Computed properties of SrGaAlTe2S2 (Pnc2)

This crystal was derived from BaGaAlTe4 (P4/nbm; itself a constructed crystal) by replacing Ba by Sr, then replacing 50% of the Te by S in an ordered pattern.

How was it computed?
r2SCAN: meta-GGA DFT (our DFT code), gave the structure
HSE06: hybrid DFT (VASP), at the r2SCAN geometry
PBEsol: plane-wave DFT (our DFT code), relaxed for itself

Computing times, on virtual CPUs of a shared AMD EPYC server
Method | k-points | One run
r2SCAN (our DFT code) | 3×3×4 | 1.8 min on 1 CPU
PBEsol (our DFT code) | 3×3×4 | 53 s on 1 CPU
r2SCAN+D3(BJ)-ATM (our DFT code) | 3×3×4 | 52 s on 1 CPU
mBEEF (VASP) | 3×3×4 | not given
HSE06 (VASP) | 2×2×2 | not given
r2SCANh (our DFT code) | 2×2×2 | 85 s on 2 CPUs
One run is the wall time to compute the 14-atom cell from scratch, at fixed geometry with those k-points, plus any analysis of its bands, orbitals and charges, which differs between methods.

Spin-orbit coupling is left out of the properties listed below, though the crystal holds Te. The formation energy's elemental references include the S8 molecule.

What does the calculation predict?
Method | Band gap (eV) | Formation energy (eV/atom) | Volume per atom (Å³) | Mean static permittivity
r2SCAN | 2.32 | −1.199 | 29.09 | n/a
HSE06 | 2.84 | n/a | n/a | n/a
PBEsol | 1.80 | −1.011 | 27.49 | 13.9

In r2SCAN the valence edge is mainly Te p.

What is known of its stability?
At 0 K, r2SCAN finds a vibration that is very soft or unstable, though PBEsol finds no imaginary vibration at the zone centre. Its r2SCAN energy of mixing from SrGaAlTe4 and SrGaAlS4 in the P4/nbm structure is +51 meV/atom.

Where are the atoms?
The crystal is orthorhombic (Pnc2). Its primitive cell in fractional coordinates:
a, b, c = 7.884, 8.222, 6.282 Å; α, β, γ = 90°, 90°, 90°
Al 0.4707 0 0.5
Al 0.9707 0.5 0.5
Ga 0.4956 0 0
Ga 0.9956 0.5 0
S 0.8332 0.6433 0.242
S 0.3332 0.8567 0.242
S 0.3332 0.1433 0.758
S 0.8332 0.3567 0.758
Te 0.6759 0.8251 0.7384
Te 0.1759 0.6749 0.7384
Te 0.1759 0.3251 0.2616
Te 0.6759 0.1749 0.2616
Sr 0.0154 0 0
Sr 0.5154 0.5 0